Relaxed structures from a DFT study of these cases:
- aniline adsorbed on bare amorphous HfO2
- the reaction aniline → NHPh* + H* (by N-H scission) on bare amorphous HfO2

They can include metastable forms and reference structures, such as a clean host or a free molecule. Learned potentials proposed many of the starting structures, and made any amorphous part.

A slab (C6H13Hf28NO59), relaxed in r2SCAN+rVV10 with the first 49 atoms held:
107
Lattice="11.0452 0 0 -0.3012 10.8186 0 0 0 32.5" pbc="T T F"
H 3.936 6.808 6
O 4.146 7.474 6.655
H 0.503 1.544 7.021
H 2.618 3.776 7.006
O 1.034 0.885 7.479
O 1.971 3.436 7.627
H 6.892 8.544 7.691
O 1.544 9.102 7.87
O 9.528 8.735 8.066
Hf 3.057 7.979 8.209
H 4.377 10.627 8.22
O 2.018 6.307 8.3
O 4.565 9.685 8.312
O 6.901 8.256 8.61
Hf -0.088 9.996 8.558
O 10.165 4.413 8.75
Hf 2.333 1.742 8.914
O 4.261 1.958 8.916
Hf 1.026 4.792 8.981
H 6.879 6.044 8.958
O 9.872 0.572 9.287
O 6.962 5.309 9.578
O 7.57 2.533 9.751
Hf 8.725 8.243 9.782
O 1.72 0.124 9.932
Hf 5.617 9.168 10.042
O 1.548 3.061 10.13
Hf 8.717 4.309 10.109
O 3.958 7.954 10.117
Hf 5.618 2.347 10.356
O 9.403 6.454 10.39
O 10.53 9.066 10.431
O 5.564 0.263 10.567
Hf 8.797 1.012 10.78
O 7.66 9.826 10.836
O 0.983 5.385 10.872
O 5.046 4.194 10.951
O 6.887 7.56 10.973
O 9.74 2.813 11.216
Hf 6.206 5.764 11.69
O 1.466 8.172 11.661
Hf 0.732 10.249 11.7
Hf -0.152 6.857 11.828
Hf 0.517 3.438 11.92
O 7.726 4.499 11.956
O 4.279 2.08 12.061
O 6.846 1.814 12.203
Hf 3.387 7.977 12.179
O 5.192 9.052 12.168
O 9.936 0.154 12.281
O 4.132 6.12 12.348
O 0.969 1.487 12.364
O 2.827 10.203 12.488
Hf 5.108 0.277 12.63
O 10.3 5.047 12.596
Hf 3.974 3.951 12.75
Hf 7.375 8.719 12.755
O 9.414 8.069 12.858
O 2.01 4.142 13.185
O 6.747 6.894 13.417
O 6.658 10.428 13.598
Hf 7.409 3.095 13.653
O 5.719 4.441 13.666
O 0.484 9.879 13.759
O 0.499 6.832 13.886
Hf 10.705 1.006 13.998
O 10.942 3.1 14.193
O 3.078 8.174 14.246
O 8.729 1.636 14.402
O 4.443 0.302 14.512
Hf 10.357 5.108 14.571
O 3.737 3.016 14.672
O 8.378 4.688 14.676
Hf 10.255 8.546 14.789
Hf 2.332 10.19 14.9
O 1.498 1.19 15.039
O 7.93 8.65 14.953
Hf 1.829 3.199 15.111
O 6.271 2.473 15.183
Hf 7.581 6.515 15.195
Hf 2.022 6.817 15.279
Hf 7.634 10.766 15.289
O 9.675 10.413 15.42
O 9.584 6.753 15.633
O 0.952 4.998 15.746
O 3.518 5.532 15.709
Hf 5.075 4.26 15.841
O 1.043 8.467 15.933
Hf 4.948 1.151 16.299
O 6.36 5.708 16.419
O 3.32 0.008 16.678
O 6.596 0.119 16.693
O 4.644 2.919 17.227
N 1.735 2.702 17.409
H 2.21 1.797 17.49
H 0.358 0.449 17.632
C 10.8 1.332 17.811
C 0.348 2.589 17.776
H 2.252 3.376 17.966
C 10.626 3.731 18.017
H 0.05 4.706 18.008
H 8.981 0.241 18.132
C 9.436 1.224 18.065
C 9.261 3.611 18.246
C 8.657 2.357 18.262
H 7.592 2.264 18.434
H 8.666 4.5 18.417

A slab (C6H13Hf28NO59), relaxed in r2SCAN+rVV10 with the first 49 atoms held:
107
Lattice="11.0452 0 0 -0.3012 10.8186 0 0 0 32.5" pbc="T T F"
H 3.936 6.808 6
O 4.146 7.474 6.655
H 0.503 1.544 7.021
H 2.618 3.776 7.006
O 1.034 0.885 7.479
O 1.971 3.436 7.627
H 6.892 8.544 7.691
O 1.544 9.102 7.87
O 9.528 8.735 8.066
Hf 3.057 7.979 8.209
H 4.377 10.627 8.22
O 2.018 6.307 8.3
O 4.565 9.685 8.312
O 6.901 8.256 8.61
Hf -0.088 9.996 8.558
O 10.165 4.413 8.75
Hf 2.333 1.742 8.914
O 4.261 1.958 8.916
Hf 1.026 4.792 8.981
H 6.879 6.044 8.958
O 9.872 0.572 9.287
O 6.962 5.309 9.578
O 7.57 2.533 9.751
Hf 8.725 8.243 9.782
O 1.72 0.124 9.932
Hf 5.617 9.168 10.042
O 1.548 3.061 10.13
Hf 8.717 4.309 10.109
O 3.958 7.954 10.117
Hf 5.618 2.347 10.356
O 9.403 6.454 10.39
O 10.53 9.066 10.431
O 5.564 0.263 10.567
Hf 8.797 1.012 10.78
O 7.66 9.826 10.836
O 0.983 5.385 10.872
O 5.046 4.194 10.951
O 6.887 7.56 10.973
O 9.74 2.813 11.216
Hf 6.206 5.764 11.69
O 1.466 8.172 11.661
Hf 0.732 10.249 11.7
Hf -0.152 6.857 11.828
Hf 0.517 3.438 11.92
O 7.726 4.499 11.956
O 4.279 2.08 12.061
O 6.846 1.814 12.203
Hf 3.387 7.977 12.179
O 5.192 9.052 12.168
O 9.958 0.193 12.285
O 4.158 6.13 12.335
O 1.003 1.503 12.385
O 2.824 10.185 12.518
Hf 5.116 0.287 12.633
O 10.3 5.052 12.605
Hf 3.986 3.958 12.728
O 9.41 8.091 12.838
Hf 7.379 8.722 12.751
O 2.015 4.16 13.165
O 6.754 6.89 13.414
Hf 7.433 3.094 13.639
O 5.74 4.42 13.641
O 6.666 10.448 13.573
O 0.473 9.931 13.758
O 0.47 6.84 13.931
Hf 10.76 1.045 14.034
O -0.063 3.138 14.194
O 3.051 8.117 14.255
O 8.763 1.666 14.401
O 4.435 0.298 14.509
O 3.782 2.918 14.538
Hf 10.342 5.149 14.594
O 8.351 4.705 14.711
Hf 10.244 8.56 14.797
O 7.897 8.665 14.942
Hf 2.31 10.155 14.863
Hf 1.915 3.338 15.039
O 1.556 1.272 15.136
O 6.296 2.442 15.193
Hf 7.524 6.525 15.206
Hf 7.64 10.785 15.264
Hf 2.038 6.817 15.405
O 9.666 10.446 15.437
O 3.36 5.221 15.461
O 9.53 6.783 15.643
Hf 5.069 4.124 15.755
O 0.878 4.984 15.841
O 0.975 8.543 15.88
Hf 4.914 1.024 16.322
O 6.162 5.755 16.342
O 6.629 0.105 16.697
O 3.149 10.494 16.67
O 4.487 2.821 17.13
H 4.236 7.183 17.146
N 3.29 7.558 17.213
H 3.311 8.589 17.227
C 2.564 7.004 18.32
H 3.681 5.158 18.358
H 1.291 8.72 18.488
C 2.855 5.722 18.779
C 1.504 7.727 18.866
C 2.077 5.16 19.781
C 0.737 7.154 19.87
H 2.308 4.162 20.133
C 1.016 5.872 20.328
H -0.084 7.717 20.298
H 0.411 5.429 21.11

A slab (C6H13Hf28NO59), relaxed in r2SCAN+rVV10 with the first 49 atoms held:
107
Lattice="11.0452 0 0 -0.3012 10.8186 0 0 0 32.5" pbc="T T F"
H 3.936 6.808 6
O 4.146 7.474 6.655
H 0.503 1.544 7.021
H 2.618 3.776 7.006
O 1.034 0.885 7.479
O 1.971 3.436 7.627
H 6.892 8.544 7.691
O 1.544 9.102 7.87
O 9.528 8.735 8.066
Hf 3.057 7.979 8.209
H 4.377 10.627 8.22
O 2.018 6.307 8.3
O 4.565 9.685 8.312
O 6.901 8.256 8.61
Hf -0.088 9.996 8.558
O 10.165 4.413 8.75
Hf 2.333 1.742 8.914
O 4.261 1.958 8.916
Hf 1.026 4.792 8.981
H 6.879 6.044 8.958
O 9.872 0.572 9.287
O 6.962 5.309 9.578
O 7.57 2.533 9.751
Hf 8.725 8.243 9.782
O 1.72 0.124 9.932
Hf 5.617 9.168 10.042
O 1.548 3.061 10.13
Hf 8.717 4.309 10.109
O 3.958 7.954 10.117
Hf 5.618 2.347 10.356
O 9.403 6.454 10.39
O 10.53 9.066 10.431
O 5.564 0.263 10.567
Hf 8.797 1.012 10.78
O 7.66 9.826 10.836
O 0.983 5.385 10.872
O 5.046 4.194 10.951
O 6.887 7.56 10.973
O 9.74 2.813 11.216
Hf 6.206 5.764 11.69
O 1.466 8.172 11.661
Hf 0.732 10.249 11.7
Hf -0.152 6.857 11.828
Hf 0.517 3.438 11.92
O 7.726 4.499 11.956
O 4.279 2.08 12.061
O 6.846 1.814 12.203
Hf 3.387 7.977 12.179
O 5.192 9.052 12.168
O 9.936 0.154 12.281
O 4.13 6.12 12.348
O 0.969 1.487 12.363
O 2.828 10.203 12.486
Hf 5.105 0.276 12.631
O 10.3 5.047 12.596
Hf 3.974 3.951 12.75
Hf 7.374 8.719 12.756
O 9.414 8.069 12.858
O 2.01 4.142 13.185
O 6.746 6.894 13.418
O 6.657 10.429 13.6
Hf 7.409 3.095 13.652
O 5.719 4.441 13.666
O 0.484 9.878 13.758
O 0.499 6.833 13.887
Hf 10.704 1.006 13.997
O 10.942 3.1 14.193
O 3.077 8.175 14.245
O 8.729 1.636 14.402
O 4.442 0.3 14.512
Hf 10.357 5.108 14.571
O 3.737 3.016 14.672
O 8.379 4.688 14.676
Hf 10.254 8.546 14.788
Hf 2.329 10.19 14.903
O 1.498 1.189 15.038
O 7.93 8.65 14.953
Hf 1.828 3.198 15.111
O 6.271 2.474 15.185
Hf 7.581 6.515 15.195
Hf 2.023 6.818 15.279
Hf 7.633 10.767 15.29
O 9.675 10.412 15.416
O 9.585 6.753 15.634
O 0.953 4.998 15.746
O 3.519 5.535 15.708
Hf 5.074 4.261 15.841
O 1.043 8.469 15.933
Hf 4.947 1.153 16.298
O 6.361 5.707 16.419
O 3.318 0.011 16.679
O 6.593 0.118 16.692
O 4.643 2.92 17.226
N 1.733 2.701 17.408
H 2.224 1.804 17.491
H 0.406 0.421 17.653
C 10.828 1.292 17.82
C 0.347 2.562 17.769
H 2.236 3.384 17.967
C 10.6 3.69 17.992
H 0.003 4.674 17.972
H 9.034 0.164 18.147
C 9.466 1.157 18.071
C 9.238 3.542 18.22
C 8.662 2.276 18.25
H 7.6 2.162 18.423
H 8.622 4.42 18.376

A slab (C6H13Hf28NO59), relaxed in r2SCAN+rVV10 with the first 49 atoms held:
107
Lattice="11.0452 0 0 -0.3012 10.8186 0 0 0 32.5" pbc="T T F"
H 3.936 6.808 6
O 4.146 7.474 6.655
H 0.503 1.544 7.021
H 2.618 3.776 7.006
O 1.034 0.885 7.479
O 1.971 3.436 7.627
H 6.892 8.544 7.691
O 1.544 9.102 7.87
O 9.528 8.735 8.066
Hf 3.057 7.979 8.209
H 4.377 10.627 8.22
O 2.018 6.307 8.3
O 4.565 9.685 8.312
O 6.901 8.256 8.61
Hf -0.088 9.996 8.558
O 10.165 4.413 8.75
Hf 2.333 1.742 8.914
O 4.261 1.958 8.916
Hf 1.026 4.792 8.981
H 6.879 6.044 8.958
O 9.872 0.572 9.287
O 6.962 5.309 9.578
O 7.57 2.533 9.751
Hf 8.725 8.243 9.782
O 1.72 0.124 9.932
Hf 5.617 9.168 10.042
O 1.548 3.061 10.13
Hf 8.717 4.309 10.109
O 3.958 7.954 10.117
Hf 5.618 2.347 10.356
O 9.403 6.454 10.39
O 10.53 9.066 10.431
O 5.564 0.263 10.567
Hf 8.797 1.012 10.78
O 7.66 9.826 10.836
O 0.983 5.385 10.872
O 5.046 4.194 10.951
O 6.887 7.56 10.973
O 9.74 2.813 11.216
Hf 6.206 5.764 11.69
O 1.466 8.172 11.661
Hf 0.732 10.249 11.7
Hf -0.152 6.857 11.828
Hf 0.517 3.438 11.92
O 7.726 4.499 11.956
O 4.279 2.08 12.061
O 6.846 1.814 12.203
Hf 3.387 7.977 12.179
O 5.192 9.052 12.168
O 9.932 0.152 12.284
O 4.133 6.121 12.347
O 0.969 1.483 12.36
O 2.827 10.206 12.496
Hf 5.108 0.276 12.63
O 10.3 5.049 12.594
Hf 7.381 8.715 12.749
Hf 3.977 3.949 12.751
O 9.418 8.073 12.858
O 2.016 4.137 13.183
O 6.752 6.895 13.418
O 6.661 10.425 13.585
Hf 7.413 3.097 13.65
O 5.721 4.445 13.663
O 0.48 9.883 13.761
O 0.501 6.835 13.887
Hf 10.705 1.01 13.993
O 10.943 3.1 14.174
O 3.077 8.172 14.247
O 8.727 1.632 14.403
O 4.461 0.302 14.516
Hf 10.358 5.111 14.57
O 3.742 3.014 14.681
O 8.378 4.69 14.676
Hf 10.261 8.557 14.799
O 7.94 8.655 14.949
Hf 2.339 10.194 14.903
O 1.494 1.188 15.043
Hf 1.83 3.199 15.11
O 6.275 2.49 15.185
Hf 7.588 6.516 15.196
Hf 2.019 6.817 15.283
Hf 7.636 10.751 15.275
O 9.68 10.433 15.452
O 9.589 6.759 15.624
O 0.949 4.99 15.737
O 3.517 5.533 15.711
Hf 5.082 4.272 15.838
O 1.045 8.472 15.931
Hf 4.962 1.165 16.303
O 6.36 5.72 16.418
O 3.337 0.012 16.674
O 6.628 0.153 16.693
H 10.639 1.377 17.057
O 4.68 2.935 17.24
H 2.033 1.692 17.427
N 1.868 2.704 17.414
H 8.356 2.253 17.534
C 10.507 2.337 17.548
C 9.232 2.824 17.824
C 0.579 3.088 17.906
H 2.659 3.144 17.884
C 9.07 4.046 18.466
C 0.423 4.289 18.59
H 8.076 4.431 18.655
C 10.194 4.763 18.866
H 1.298 4.868 18.863
H 10.078 5.708 19.383

A slab (C6H13Hf28NO59), relaxed in r2SCAN+rVV10 with the first 49 atoms held:
107
Lattice="11.0452 0 0 -0.3012 10.8186 0 0 0 32.5" pbc="T T F"
H 3.936 6.808 6
O 4.146 7.474 6.655
H 0.503 1.544 7.021
H 2.618 3.776 7.006
O 1.034 0.885 7.479
O 1.971 3.436 7.627
H 6.892 8.544 7.691
O 1.544 9.102 7.87
O 9.528 8.735 8.066
Hf 3.057 7.979 8.209
H 4.377 10.627 8.22
O 2.018 6.307 8.3
O 4.565 9.685 8.312
O 6.901 8.256 8.61
Hf -0.088 9.996 8.558
O 10.165 4.413 8.75
Hf 2.333 1.742 8.914
O 4.261 1.958 8.916
Hf 1.026 4.792 8.981
H 6.879 6.044 8.958
O 9.872 0.572 9.287
O 6.962 5.309 9.578
O 7.57 2.533 9.751
Hf 8.725 8.243 9.782
O 1.72 0.124 9.932
Hf 5.617 9.168 10.042
O 1.548 3.061 10.13
Hf 8.717 4.309 10.109
O 3.958 7.954 10.117
Hf 5.618 2.347 10.356
O 9.403 6.454 10.39
O 10.53 9.066 10.431
O 5.564 0.263 10.567
Hf 8.797 1.012 10.78
O 7.66 9.826 10.836
O 0.983 5.385 10.872
O 5.046 4.194 10.951
O 6.887 7.56 10.973
O 9.74 2.813 11.216
Hf 6.206 5.764 11.69
O 1.466 8.172 11.661
Hf 0.732 10.249 11.7
Hf -0.152 6.857 11.828
Hf 0.517 3.438 11.92
O 7.726 4.499 11.956
O 4.279 2.08 12.061
O 6.846 1.814 12.203
Hf 3.387 7.977 12.179
O 5.192 9.052 12.168
O 9.942 0.16 12.287
O 4.113 6.116 12.347
O 0.98 1.485 12.377
O 2.837 10.208 12.485
Hf 5.106 0.276 12.623
O 10.332 5.045 12.634
Hf 3.983 3.954 12.743
Hf 7.373 8.718 12.751
O 9.415 8.067 12.856
O 2.014 4.101 13.193
O 6.717 6.909 13.414
Hf 7.409 3.106 13.649
O 6.649 10.428 13.592
O 5.723 4.449 13.654
O 0.5 9.887 13.764
O 0.505 6.849 13.902
Hf 10.725 1.003 14.012
O -0.085 3.09 14.207
O 3.103 8.211 14.236
O 8.737 1.639 14.4
O 4.439 0.406 14.496
O 8.364 4.731 14.597
Hf 10.369 5.095 14.64
O 3.749 3.071 14.667
Hf 10.281 8.54 14.787
O 7.934 8.651 14.94
Hf 2.372 10.198 14.899
O 1.529 1.193 15.089
Hf 1.843 3.196 15.082
O 6.297 2.527 15.225
Hf 7.584 6.521 15.176
Hf 2.066 6.847 15.277
Hf 7.651 10.755 15.265
O 9.684 10.409 15.416
O 1.066 5.019 15.702
O 3.613 5.642 15.731
O 9.581 6.761 15.657
Hf 5.081 4.275 15.858
O 1.054 8.466 15.941
Hf 4.968 1.145 16.317
O 6.448 5.653 16.445
O 6.669 0.18 16.702
O 3.155 10.676 16.663
H 8.859 4.057 17.03
N 9.867 4.17 16.971
O 4.567 2.91 17.203
H 8.786 1.814 17.496
C 10.55 3.034 17.479
H 10.129 5.024 17.451
C 9.86 1.841 17.667
C 0.879 3.086 17.785
H 1.398 4.038 17.796
C 10.529 0.71 18.122
C 1.534 1.938 18.234
H 9.671 10.612 18.269
C 0.847 0.741 18.378
H 2.591 2.001 18.461
H 1.074 10.667 18.683

A slab (C6H13Hf28NO59), relaxed in r2SCAN+rVV10 with the first 49 atoms held:
107
Lattice="11.0452 0 0 -0.3012 10.8186 0 0 0 32.5" pbc="T T F"
H 3.936 6.808 6
O 4.146 7.474 6.655
H 0.503 1.544 7.021
H 2.618 3.776 7.006
O 1.034 0.885 7.479
O 1.971 3.436 7.627
H 6.892 8.544 7.691
O 1.544 9.102 7.87
O 9.528 8.735 8.066
Hf 3.057 7.979 8.209
H 4.377 10.627 8.22
O 2.018 6.307 8.3
O 4.565 9.685 8.312
O 6.901 8.256 8.61
Hf -0.088 9.996 8.558
O 10.165 4.413 8.75
Hf 2.333 1.742 8.914
O 4.261 1.958 8.916
Hf 1.026 4.792 8.981
H 6.879 6.044 8.958
O 9.872 0.572 9.287
O 6.962 5.309 9.578
O 7.57 2.533 9.751
Hf 8.725 8.243 9.782
O 1.72 0.124 9.932
Hf 5.617 9.168 10.042
O 1.548 3.061 10.13
Hf 8.717 4.309 10.109
O 3.958 7.954 10.117
Hf 5.618 2.347 10.356
O 9.403 6.454 10.39
O 10.53 9.066 10.431
O 5.564 0.263 10.567
Hf 8.797 1.012 10.78
O 7.66 9.826 10.836
O 0.983 5.385 10.872
O 5.046 4.194 10.951
O 6.887 7.56 10.973
O 9.74 2.813 11.216
Hf 6.206 5.764 11.69
O 1.466 8.172 11.661
Hf 0.732 10.249 11.7
Hf -0.152 6.857 11.828
Hf 0.517 3.438 11.92
O 7.726 4.499 11.956
O 4.279 2.08 12.061
O 6.846 1.814 12.203
Hf 3.387 7.977 12.179
O 5.192 9.052 12.168
O 9.951 0.192 12.288
O 4.152 6.131 12.337
O 0.999 1.501 12.386
O 2.821 10.18 12.519
Hf 5.12 0.289 12.632
O 10.307 5.051 12.603
Hf 3.986 3.96 12.732
O 9.411 8.082 12.836
Hf 7.377 8.72 12.753
O 2.011 4.161 13.173
O 6.749 6.891 13.412
Hf 7.42 3.096 13.649
O 5.735 4.416 13.645
O 6.659 10.446 13.58
O 0.466 9.931 13.753
O 0.486 6.831 13.931
Hf 10.75 1.043 14.033
O -0.062 3.133 14.199
O 3.065 8.125 14.273
O 8.754 1.662 14.406
O 4.421 0.31 14.501
O 3.776 2.926 14.54
Hf 10.359 5.142 14.591
O 8.382 4.695 14.679
Hf 10.236 8.563 14.794
O 7.908 8.666 14.938
Hf 2.304 10.157 14.853
Hf 1.913 3.322 15.041
O 1.551 1.267 15.138
O 6.286 2.44 15.208
Hf 7.545 6.505 15.195
Hf 7.637 10.78 15.27
Hf 2.043 6.814 15.388
O 9.664 10.449 15.441
O 3.376 5.255 15.472
O 9.545 6.774 15.643
Hf 5.056 4.123 15.791
O 0.891 4.976 15.861
O 0.954 8.548 15.868
Hf 4.906 1.014 16.319
O 6.266 5.643 16.319
O 6.622 0.093 16.707
O 3.147 10.469 16.662
O 4.446 2.788 17.134
H 2.897 8.603 17.309
N 2.812 7.584 17.468
H 5.079 8.919 17.847
H 1.987 7.485 18.057
C 3.979 7.1 18.16
C 5.092 7.924 18.278
H 3.126 5.17 18.576
C 3.99 5.817 18.693
C 6.213 7.461 18.955
H 7.075 8.113 19.057
C 5.117 5.364 19.369
C 6.227 6.187 19.508
H 5.122 4.358 19.77
H 7.104 5.831 20.035

A slab (C6H13Hf28NO59), relaxed in r2SCAN+rVV10 with the first 49 atoms held:
107
Lattice="11.0452 0 0 -0.3012 10.8186 0 0 0 32.5" pbc="T T F"
H 3.936 6.808 6
O 4.146 7.474 6.655
H 0.503 1.544 7.021
H 2.618 3.776 7.005
O 1.034 0.885 7.479
O 1.971 3.436 7.627
H 6.892 8.544 7.691
O 1.544 9.102 7.87
O 9.528 8.735 8.066
Hf 3.057 7.979 8.209
H 4.377 10.627 8.22
O 2.018 6.307 8.3
O 4.565 9.685 8.312
O 6.901 8.256 8.61
Hf -0.088 9.996 8.558
O 10.165 4.413 8.75
Hf 2.333 1.742 8.914
O 4.261 1.958 8.916
Hf 1.026 4.792 8.981
H 6.879 6.044 8.958
O 9.872 0.572 9.287
O 6.962 5.309 9.578
O 7.57 2.533 9.751
Hf 8.725 8.243 9.782
O 1.72 0.124 9.932
Hf 5.617 9.168 10.042
O 1.548 3.061 10.13
Hf 8.717 4.309 10.109
O 3.958 7.954 10.117
Hf 5.618 2.347 10.356
O 9.403 6.454 10.39
O 10.53 9.066 10.431
O 5.564 0.263 10.567
Hf 8.797 1.012 10.78
O 7.66 9.826 10.836
O 0.983 5.385 10.872
O 5.046 4.194 10.951
O 6.887 7.56 10.973
O 9.74 2.813 11.216
Hf 6.206 5.764 11.69
O 1.466 8.172 11.661
Hf 0.732 10.249 11.7
Hf -0.152 6.857 11.828
Hf 0.517 3.438 11.92
O 7.726 4.499 11.956
O 4.279 2.08 12.061
O 6.846 1.814 12.203
Hf 3.387 7.977 12.179
O 5.192 9.052 12.168
O 9.952 0.19 12.282
O 4.169 6.133 12.325
O 0.998 1.495 12.372
Hf 5.134 0.291 12.649
O 10.311 5.051 12.61
O 2.813 10.194 12.551
Hf 4.008 3.956 12.75
Hf 7.386 8.72 12.747
O 9.409 8.097 12.832
O 2.039 4.106 13.148
O 6.77 6.889 13.415
Hf 7.476 3.119 13.613
O 5.77 4.423 13.635
O 6.684 10.451 13.572
O 0.474 9.931 13.729
O 0.449 6.857 13.943
Hf 10.76 1.052 14.026
O -0.059 3.14 14.179
O 3.056 8.128 14.245
O 8.762 1.666 14.398
O 4.465 0.199 14.548
O 3.821 2.852 14.575
Hf 10.386 5.167 14.603
O 8.386 4.723 14.699
Hf 10.267 8.547 14.792
Hf 2.287 10.076 14.771
O 7.918 8.665 14.945
Hf 1.93 3.297 15.016
O 1.541 1.262 15.109
O 6.321 2.497 15.182
Hf 7.563 6.542 15.206
O 3.424 5.234 15.27
Hf 7.672 10.774 15.261
O 9.692 10.447 15.426
Hf 2.105 6.8 15.505
Hf 5.097 4.215 15.74
O 9.563 6.791 15.678
O 0.936 4.95 15.835
O 1.02 8.625 15.829
Hf 5.01 1.197 16.225
O 6.216 5.781 16.351
O 6.661 0.21 16.677
O 3.093 10.686 16.681
O 4.552 2.915 17.127
H 3.917 6.698 17.331
N 3.014 7.17 17.33
H 2.652 10.457 17.512
C 3.01 8.128 18.33
H 0.878 8.401 18.344
H 5.142 8.09 18.602
C 1.819 8.735 18.761
C 4.213 8.555 18.918
C 1.848 9.772 19.687
C 4.233 9.586 19.843
H 0.916 10.232 19.994
C 3.052 10.218 20.227
H 5.18 9.906 20.261
H 3.369 0.21 20.943
